Relaxed surfaces of Ti3W (P21/m)

Miller indices refer to the conventional cell with roughly a = 6.6 Å, b = 3.2 Å, c = 7.1 Å, beta = 115.7°. A slab's termination, or an adsorbate's site, needn't be the most stable one. Unless it was free, the lattice is the bulk crystal's, which may come from another functional.

A (001) slab (12 Ti and 4 W atoms), relaxed in r2SCAN:
16
Lattice="3.1651 0 0 0 6.6518 0 0 0 25.9733" pbc="T T F"
Ti 2.374 4.065 7.519
Ti 2.374 0.862 7.572
W 0.791 2.509 8.971
Ti 0.791 5.75 9.092
W 2.374 4.075 10.51
Ti 2.374 0.943 10.567
Ti 0.791 5.704 12.04
Ti 0.791 2.726 12.211
Ti 2.374 0.819 13.762
Ti 2.374 4.493 13.934
Ti 0.791 2.602 15.406
W 0.791 6.122 15.463
Ti 2.374 4.447 16.882
W 2.374 1.037 17.002
Ti 0.791 2.683 18.402
Ti 0.791 6.132 18.455

A (10-1) slab (18 Ti and 6 W atoms), relaxed in r2SCAN:
24
Lattice="3.1651 0 0 0 7.3052 0 0 0 31.3133" pbc="T T F"
Ti 2.374 6.223 7.564
Ti 0.791 4.017 8.203
Ti 2.374 1.563 8.831
W 0.791 6.781 9.531
W 2.374 4.685 10.18
Ti 0.791 2.572 10.782
Ti 2.374 0.282 11.556
Ti 0.791 5.26 12.312
Ti 2.374 2.924 13.192
Ti 0.791 0.641 13.94
Ti 2.374 5.575 14.666
W 0.791 3.48 15.322
W 2.374 1.445 15.992
Ti 0.791 6.656 16.647
Ti 2.374 4.285 17.373
Ti 0.791 2.002 18.122
Ti 2.374 6.971 19.001
Ti 0.791 4.644 19.758
Ti 2.374 2.354 20.531
W 0.791 0.241 21.134
W 2.374 5.45 21.783
Ti 0.791 3.362 22.482
Ti 2.374 0.909 23.111
Ti 0.791 6.008 23.749

A (20-3) slab (30 Ti and 10 W atoms), relaxed in r2SCAN with the first 24 atoms held:
40
Lattice="3.1651 0 0 0 18.7627 0 0 0 28.2136" pbc="T T F"
Ti 0.791 3.311 11.786
Ti 2.374 5.716 11.765
Ti 0.791 8.186 11.814
W 2.374 10.38 11.849
W 0.791 12.529 11.836
Ti 2.374 0.836 11.899
Ti 2.374 14.723 11.87
Ti 0.791 17.194 11.92
Ti 2.374 12.661 14.029
W 0.791 0.712 14.1
Ti 2.374 2.906 14.135
Ti 0.791 10.256 14.05
Ti 0.791 15.131 14.079
W 2.374 17.325 14.114
Ti 0.791 5.376 14.184
Ti 2.374 7.781 14.163
Ti 2.374 0.844 16.294
Ti 0.791 3.314 16.343
Ti 0.791 17.202 16.315
W 2.374 5.508 16.378
W 0.791 7.657 16.364
Ti 2.374 9.852 16.399
Ti 0.791 12.322 16.449
Ti 2.374 14.727 16.428
Ti 0.791 3.265 7.594
Ti 2.374 5.52 7.574
W 2.374 3.262 9.63
W 0.791 5.506 9.606
Ti 2.374 7.746 9.633
Ti 0.791 1.045 9.668
Ti 0.791 10.294 9.742
Ti 2.374 12.594 9.786
Ti 0.791 5.443 18.428
Ti 2.374 7.743 18.472
Ti 2.374 16.993 18.545
Ti 0.791 10.291 18.581
W 2.374 12.532 18.607
W 0.791 14.776 18.584
Ti 0.791 12.518 20.639
Ti 2.374 14.773 20.62

A (10-2) slab (18 Ti and 6 W atoms), relaxed in r2SCAN:
24
Lattice="3.1651 0 0 0 12.0323 0 0 0 26.5517" pbc="T T F"
Ti 0.791 2.584 7.639
Ti 2.374 4.8 7.936
Ti 0.791 0.134 9.348
W 2.374 2.296 9.671
W 0.791 4.507 9.959
Ti 2.374 6.727 10.201
Ti 0.791 9.362 10.887
Ti 2.374 11.669 11.547
Ti 0.791 1.949 11.848
Ti 2.374 4.371 12.133
Ti 0.791 6.783 12.4
W 2.374 8.92 12.936
W 0.791 11.024 13.615
Ti 2.374 1.128 14.151
Ti 0.791 3.54 14.419
Ti 2.374 5.962 14.704
Ti 0.791 8.274 15.005
Ti 2.374 10.581 15.665
Ti 0.791 1.184 16.35
W 2.374 3.404 16.593
W 0.791 5.614 16.881
Ti 2.374 7.777 17.203
Ti 0.791 3.111 18.616
Ti 2.374 5.327 18.913
